Relaxed structures from a DFT study of B2 adsorbed on Si-terminated PtSi(011) (axes b < a < c)

They can include metastable forms and reference structures, such as a clean host or a free molecule. Learned potentials proposed many of the starting structures, and made any amorphous part.

A slab (B2Pt48Si48), relaxed in rev-vdW-DF2 with the first 48 atoms held:
98
Lattice="13.2958 0 0 -5.9615 11.8844 0 0 0 22.5" pbc="T T F"
Si 6.135 1.099 6
Si 12.101 1.52 6
Si 1.321 4.07 6
Si 7.286 4.491 6
Si -3.494 7.041 6
Si 2.472 7.462 6
Si 4.988 10.012 6
Si -2.342 10.433 6
Pt 3.877 0.831 6.859
Pt 8.06 2.352 6.859
Pt -0.938 3.802 6.859
Pt 3.245 5.323 6.859
Pt 7.544 6.773 6.859
Pt -1.569 8.294 6.859
Pt 2.729 9.744 6.859
Pt 6.912 11.265 6.859
Pt 10.164 0.376 7.21
Pt 1.167 1.826 7.21
Pt 5.35 3.347 7.21
Pt 9.648 4.797 7.21
Pt 0.535 6.318 7.21
Pt 4.834 7.768 7.21
Pt -4.279 9.289 7.21
Pt 0.019 10.739 7.21
Si 7.906 0.108 8.069
Si 10.422 2.658 8.069
Si 3.091 3.079 8.069
Si 5.607 5.629 8.069
Si -1.723 6.051 8.069
Si 0.793 8.601 8.069
Si 6.758 9.022 8.069
Si -4.021 11.572 8.069
Si 4.608 0.151 9.099
Si 7.124 2.701 9.099
Si -0.206 3.122 9.099
Si 2.31 5.672 9.099
Si 8.275 6.093 9.099
Si -2.505 8.643 9.099
Si 3.461 9.065 9.099
Si 5.977 11.615 9.099
Pt 0.567 0.984 9.958
Pt 4.866 2.433 9.958
Pt 9.049 3.955 9.958
Pt 0.051 5.405 9.958
Pt 4.234 6.926 9.958
Pt 8.533 8.376 9.958
Pt -0.58 9.897 9.958
Pt 3.719 11.347 9.958
Pt 2.131 3.441 10.247
Pt -2.642 6.454 10.178
Pt 6.955 0.476 10.269
Pt 11.171 1.954 10.275
Pt 6.349 4.949 10.292
Pt 1.533 7.905 10.307
Pt 5.81 9.378 10.265
Pt -3.274 10.878 10.28
Si 2.836 1.303 11.12
Si -1.841 4.23 11.056
Si 4.106 4.621 11.132
Si 1.691 10.218 11.125
Si 7.779 10.567 11.125
Si 8.948 1.617 11.157
Si 6.506 7.226 11.239
Si -0.705 7.607 11.184
Si 7.899 4.174 12.213
Si 9.113 7.647 12.228
Si -0.487 1.239 12.301
Si 5.51 1.642 12.296
Si 0.686 4.599 12.313
Si 3.194 7.167 12.304
Si -1.623 10.113 12.3
Si 4.36 10.578 12.3
Pt 9.941 5.384 12.558
Pt 1.525 2.423 13.021
Pt 5.206 8.355 13.026
Pt 0.364 11.335 13.033
Pt 10.472 0.979 13.104
Pt 5.655 3.962 13.066
Pt 0.839 6.895 13.13
Pt -3.963 9.903 13.089
Pt 3.556 0.421 13.197
Pt 7.807 1.936 13.223
Pt -1.3 3.416 13.237
Pt 2.997 4.889 13.216
Pt 2.407 9.338 13.206
Pt 6.661 10.844 13.213
Pt -1.897 7.839 13.282
Pt 7.327 6.327 13.558
Si 1.27 0.213 14.182
Si 3.779 2.71 14.184
Si 9.653 3.418 14.208
Si 4.959 6.141 14.234
Si 7.447 8.681 14.178
Si 0.098 9.072 14.161
Si 2.624 11.642 14.16
Si -0.922 5.611 14.319
B 9.056 5.411 14.632
B -2.816 6.267 14.614

A slab (B2Pt48Si48), relaxed in rev-vdW-DF2 with the first 48 atoms held:
98
Lattice="13.2958 0 0 -5.9615 11.8844 0 0 0 22.5" pbc="T T F"
Si 6.135 1.099 6
Si 12.101 1.52 6
Si 1.321 4.07 6
Si 7.286 4.491 6
Si -3.494 7.041 6
Si 2.472 7.462 6
Si 4.988 10.012 6
Si -2.342 10.433 6
Pt 3.877 0.831 6.859
Pt 8.06 2.352 6.859
Pt -0.938 3.802 6.859
Pt 3.245 5.323 6.859
Pt 7.544 6.773 6.859
Pt -1.569 8.294 6.859
Pt 2.729 9.744 6.859
Pt 6.912 11.265 6.859
Pt 10.164 0.376 7.21
Pt 1.167 1.826 7.21
Pt 5.35 3.347 7.21
Pt 9.648 4.797 7.21
Pt 0.535 6.318 7.21
Pt 4.834 7.768 7.21
Pt -4.279 9.289 7.21
Pt 0.019 10.739 7.21
Si 7.906 0.108 8.069
Si 10.422 2.658 8.069
Si 3.091 3.079 8.069
Si 5.607 5.629 8.069
Si -1.723 6.051 8.069
Si 0.793 8.601 8.069
Si 6.758 9.022 8.069
Si -4.021 11.572 8.069
Si 4.608 0.151 9.099
Si 7.124 2.701 9.099
Si -0.206 3.122 9.099
Si 2.31 5.672 9.099
Si 8.275 6.093 9.099
Si -2.505 8.643 9.099
Si 3.461 9.065 9.099
Si 5.977 11.615 9.099
Pt 0.567 0.984 9.958
Pt 4.866 2.433 9.958
Pt 9.049 3.955 9.958
Pt 0.051 5.405 9.958
Pt 4.234 6.926 9.958
Pt 8.533 8.376 9.958
Pt -0.58 9.897 9.958
Pt 3.719 11.347 9.958
Pt 6.349 4.942 10.228
Pt 1.55 7.907 10.25
Pt 6.955 0.465 10.258
Pt 11.178 1.967 10.29
Pt 2.133 3.448 10.256
Pt -2.667 6.41 10.265
Pt 5.804 9.382 10.279
Pt -3.276 10.887 10.267
Si 2.827 1.308 11.126
Si -1.954 4.266 11.133
Si 4.073 4.673 11.128
Si -0.68 7.593 11.119
Si 1.703 10.202 11.119
Si 7.787 10.561 11.124
Si 8.952 1.616 11.156
Si 6.489 7.247 11.154
Si 8.083 4.186 12.188
Si -0.496 1.261 12.279
Si 5.486 1.592 12.26
Si 0.705 4.648 12.315
Si 9.187 7.609 12.26
Si -1.607 10.152 12.295
Si 4.367 10.579 12.338
Si 3.248 7.174 12.354
Pt 5.712 3.908 12.853
Pt 1.49 2.455 13.02
Pt 10.031 5.417 12.995
Pt 0.891 6.963 13.04
Pt 0.382 11.34 13.009
Pt 10.483 1.026 13.138
Pt 5.194 8.369 13.13
Pt -3.942 9.912 13.057
Pt 3.533 0.431 13.208
Pt 7.763 1.931 13.223
Pt 7.292 6.354 13.203
Pt -1.816 7.878 13.182
Pt 2.412 9.362 13.215
Pt 6.657 10.868 13.191
Pt -1.252 3.447 13.266
Pt 3.013 4.902 13.256
Si 3.768 2.742 14.122
Si -1.017 5.745 14.138
Si 7.454 8.664 14.087
Si 1.263 0.209 14.178
Si 0.129 9.109 14.199
Si 2.621 11.665 14.175
Si 9.787 3.187 14.27
Si 5.016 5.97 14.449
B 7.971 3.856 14.706
B 6.643 4.792 14.712

A slab (B2Pt48Si48), relaxed in rev-vdW-DF2 with the first 48 atoms held:
98
Lattice="13.2958 0 0 -5.9615 11.8844 0 0 0 22.5" pbc="T T F"
Si 6.135 1.099 6
Si 12.101 1.52 6
Si 1.321 4.07 6
Si 7.286 4.491 6
Si -3.494 7.041 6
Si 2.472 7.462 6
Si 4.988 10.012 6
Si -2.342 10.433 6
Pt 3.877 0.831 6.859
Pt 8.06 2.352 6.859
Pt -0.938 3.802 6.859
Pt 3.245 5.323 6.859
Pt 7.544 6.773 6.859
Pt -1.569 8.294 6.859
Pt 2.729 9.744 6.859
Pt 6.912 11.265 6.859
Pt 10.164 0.376 7.21
Pt 1.167 1.826 7.21
Pt 5.35 3.347 7.21
Pt 9.648 4.797 7.21
Pt 0.535 6.318 7.21
Pt 4.834 7.768 7.21
Pt -4.279 9.289 7.21
Pt 0.019 10.739 7.21
Si 7.906 0.108 8.069
Si 10.422 2.658 8.069
Si 3.091 3.079 8.069
Si 5.607 5.629 8.069
Si -1.723 6.051 8.069
Si 0.793 8.601 8.069
Si 6.758 9.022 8.069
Si -4.021 11.572 8.069
Si 4.608 0.151 9.099
Si 7.124 2.701 9.099
Si -0.206 3.122 9.099
Si 2.31 5.672 9.099
Si 8.275 6.093 9.099
Si -2.505 8.643 9.099
Si 3.461 9.065 9.099
Si 5.977 11.615 9.099
Pt 0.567 0.984 9.958
Pt 4.866 2.433 9.958
Pt 9.049 3.955 9.958
Pt 0.051 5.405 9.958
Pt 4.234 6.926 9.958
Pt 8.533 8.376 9.958
Pt -0.58 9.897 9.958
Pt 3.719 11.347 9.958
Pt 6.956 0.471 10.265
Pt 11.168 1.959 10.267
Pt 2.137 3.437 10.251
Pt 6.361 4.934 10.262
Pt -2.668 6.429 10.251
Pt 1.526 7.907 10.287
Pt 5.806 9.394 10.27
Pt -3.267 10.874 10.274
Si 2.853 1.294 11.115
Si 8.941 1.623 11.149
Si -1.888 4.254 11.066
Si 4.131 4.607 11.115
Si 6.5 7.247 11.115
Si 1.7 10.211 11.123
Si 7.797 10.558 11.129
Si -0.713 7.609 11.214
Si 9.181 7.614 12.227
Si -0.439 1.229 12.282
Si 5.543 1.635 12.292
Si 7.977 4.155 12.259
Si 0.739 4.604 12.261
Si 3.25 7.171 12.287
Si -1.579 10.092 12.313
Si 4.381 10.596 12.307
Pt 9.96 5.378 12.793
Pt 1.567 2.415 13.022
Pt 0.402 11.336 13.037
Pt 10.54 0.999 13.123
Pt 5.707 3.935 13.066
Pt 0.928 6.909 13.066
Pt 5.206 8.401 13.051
Pt -3.918 9.881 13.067
Pt 3.591 0.405 13.189
Pt -1.21 3.416 13.186
Pt 3.043 4.863 13.197
Pt 7.213 6.371 13.189
Pt 2.445 9.349 13.206
Pt 6.697 10.836 13.216
Pt 7.849 1.915 13.268
Pt -1.836 7.841 13.384
Si 1.311 0.189 14.155
Si 3.819 2.691 14.181
Si 9.798 3.149 14.195
Si 4.951 6.129 14.183
Si 7.474 8.652 14.154
Si 0.166 9.072 14.158
Si 2.665 11.623 14.206
Si -0.691 5.598 14.337
B -2.509 6.33 14.789
B 9.964 4.961 14.947

A slab (B2Pt48Si48), relaxed in rev-vdW-DF2 with the first 48 atoms held:
98
Lattice="13.2958 0 0 -5.9615 11.8844 0 0 0 22.5" pbc="T T F"
Si 6.135 1.099 6
Si 12.101 1.52 6
Si 1.321 4.07 6
Si 7.286 4.491 6
Si -3.494 7.041 6
Si 2.472 7.462 6
Si 4.988 10.012 6
Si -2.342 10.433 6
Pt 3.877 0.831 6.859
Pt 8.06 2.352 6.859
Pt -0.938 3.802 6.859
Pt 3.245 5.323 6.859
Pt 7.544 6.773 6.859
Pt -1.569 8.294 6.859
Pt 2.729 9.744 6.859
Pt 6.912 11.265 6.859
Pt 10.164 0.376 7.21
Pt 1.167 1.826 7.21
Pt 5.35 3.347 7.21
Pt 9.648 4.797 7.21
Pt 0.535 6.318 7.21
Pt 4.834 7.768 7.21
Pt -4.279 9.289 7.21
Pt 0.019 10.739 7.21
Si 7.906 0.108 8.069
Si 10.422 2.658 8.069
Si 3.091 3.079 8.069
Si 5.607 5.629 8.069
Si -1.723 6.051 8.069
Si 0.793 8.601 8.069
Si 6.758 9.022 8.069
Si -4.021 11.572 8.069
Si 4.608 0.151 9.099
Si 7.124 2.701 9.099
Si -0.206 3.122 9.099
Si 2.31 5.672 9.099
Si 8.275 6.093 9.099
Si -2.505 8.643 9.099
Si 3.461 9.065 9.099
Si 5.977 11.615 9.099
Pt 0.567 0.984 9.958
Pt 4.866 2.433 9.958
Pt 9.049 3.955 9.958
Pt 0.051 5.405 9.958
Pt 4.234 6.926 9.958
Pt 8.533 8.376 9.958
Pt -0.58 9.897 9.958
Pt 3.719 11.347 9.958
Pt 1.547 7.911 10.248
Pt 5.819 9.374 10.237
Pt 6.953 0.464 10.277
Pt 11.17 1.972 10.254
Pt 2.136 3.441 10.27
Pt 6.358 4.953 10.253
Pt -2.676 6.411 10.276
Pt -3.267 10.882 10.263
Si 2.831 1.297 11.131
Si -1.965 4.268 11.123
Si 4.068 4.693 11.115
Si -0.687 7.588 11.119
Si 1.712 10.199 11.125
Si 7.795 10.55 11.115
Si 8.944 1.628 11.193
Si 6.493 7.241 11.182
Si 5.562 1.505 12.212
Si -0.387 1.249 12.275
Si 8.119 4.197 12.257
Si 0.717 4.636 12.265
Si 9.146 7.548 12.334
Si -1.593 10.133 12.296
Si 4.393 10.593 12.262
Si 3.28 7.174 12.41
Pt 5.809 3.817 12.741
Pt 10.594 0.977 13.033
Pt 0.894 6.964 13.011
Pt 5.202 8.478 12.979
Pt -3.921 9.882 13.037
Pt 0.412 11.288 13.033
Pt 1.55 2.439 13.112
Pt 10.035 5.39 13.078
Pt 3.583 0.442 13.221
Pt -1.182 3.423 13.204
Pt 2.984 4.928 13.215
Pt -1.819 7.843 13.195
Pt 2.441 9.368 13.225
Pt 6.728 10.88 13.211
Pt 7.137 6.376 13.296
Pt 7.933 1.83 13.517
Si 7.395 8.667 14.099
Si 1.317 0.192 14.175
Si 3.757 2.798 14.188
Si 9.874 3.161 14.179
Si -0.958 5.725 14.19
Si 0.143 9.075 14.174
Si 2.826 11.565 14.272
Si 5.105 5.409 14.492
B 6.605 2.644 14.742
B 5.336 3.506 15.166

A slab (B2Pt48Si48), relaxed in rev-vdW-DF2 with the first 48 atoms held:
98
Lattice="13.2958 0 0 -5.9615 11.8844 0 0 0 22.5" pbc="T T F"
Si 6.135 1.099 6
Si 12.101 1.52 6
Si 1.321 4.07 6
Si 7.286 4.491 6
Si -3.494 7.041 6
Si 2.472 7.462 6
Si 4.988 10.012 6
Si -2.342 10.433 6
Pt 3.877 0.831 6.859
Pt 8.06 2.352 6.859
Pt -0.938 3.802 6.859
Pt 3.245 5.323 6.859
Pt 7.544 6.773 6.859
Pt -1.569 8.294 6.859
Pt 2.729 9.744 6.859
Pt 6.912 11.265 6.859
Pt 10.164 0.376 7.21
Pt 1.167 1.826 7.21
Pt 5.35 3.347 7.21
Pt 9.648 4.797 7.21
Pt 0.535 6.318 7.21
Pt 4.834 7.768 7.21
Pt -4.279 9.289 7.21
Pt 0.019 10.739 7.21
Si 7.906 0.108 8.069
Si 10.422 2.658 8.069
Si 3.091 3.079 8.069
Si 5.607 5.629 8.069
Si -1.723 6.051 8.069
Si 0.793 8.601 8.069
Si 6.758 9.022 8.069
Si -4.021 11.572 8.069
Si 4.608 0.151 9.099
Si 7.124 2.701 9.099
Si -0.206 3.122 9.099
Si 2.31 5.672 9.099
Si 8.275 6.093 9.099
Si -2.505 8.643 9.099
Si 3.461 9.065 9.099
Si 5.977 11.615 9.099
Pt 0.567 0.984 9.958
Pt 4.866 2.433 9.958
Pt 9.049 3.955 9.958
Pt 0.051 5.405 9.958
Pt 4.234 6.926 9.958
Pt 8.533 8.376 9.958
Pt -0.58 9.897 9.958
Pt 3.719 11.347 9.958
Pt 6.361 4.94 10.248
Pt -2.663 6.402 10.237
Pt 6.951 0.47 10.27
Pt 11.173 1.982 10.253
Pt 2.138 3.44 10.276
Pt 1.548 7.911 10.264
Pt 5.806 9.377 10.277
Pt -3.274 10.886 10.255
Si 2.849 1.298 11.123
Si 8.883 1.722 11.116
Si 4.127 4.617 11.12
Si 6.526 7.228 11.123
Si -0.687 7.578 11.116
Si 1.684 10.21 11.131
Si -1.988 4.27 11.181
Si 7.797 10.541 11.193
Si 4.416 10.417 12.212
Si -0.361 1.224 12.256
Si 5.531 1.664 12.264
Si 0.665 4.576 12.334
Si 3.222 7.16 12.297
Si 9.208 7.621 12.261
Si -1.535 10.16 12.275
Si 8.095 4.201 12.41
Pt 10.625 0.845 12.74
Pt 5.708 3.991 13.011
Pt 10.017 5.506 12.981
Pt 0.893 6.91 13.037
Pt 5.227 8.316 13.034
Pt -3.849 9.89 13.034
Pt 1.553 2.418 13.079
Pt 0.402 11.352 13.113
Pt 3.631 0.45 13.203
Pt 7.798 1.956 13.216
Pt 2.995 4.871 13.196
Pt 7.256 6.395 13.223
Pt -1.753 7.908 13.212
Pt 2.437 9.356 13.22
Pt -1.345 3.403 13.294
Pt 6.785 10.742 13.517
Si -1.086 5.694 14.099
Si 1.394 0.189 14.181
Si 3.857 2.752 14.19
Si 4.957 6.103 14.175
Si 0.17 9.104 14.176
Si 2.61 11.711 14.187
Si 7.64 8.592 14.271
Si 9.92 2.436 14.489
B 5.46 11.558 14.744
B 10.151 0.534 15.167
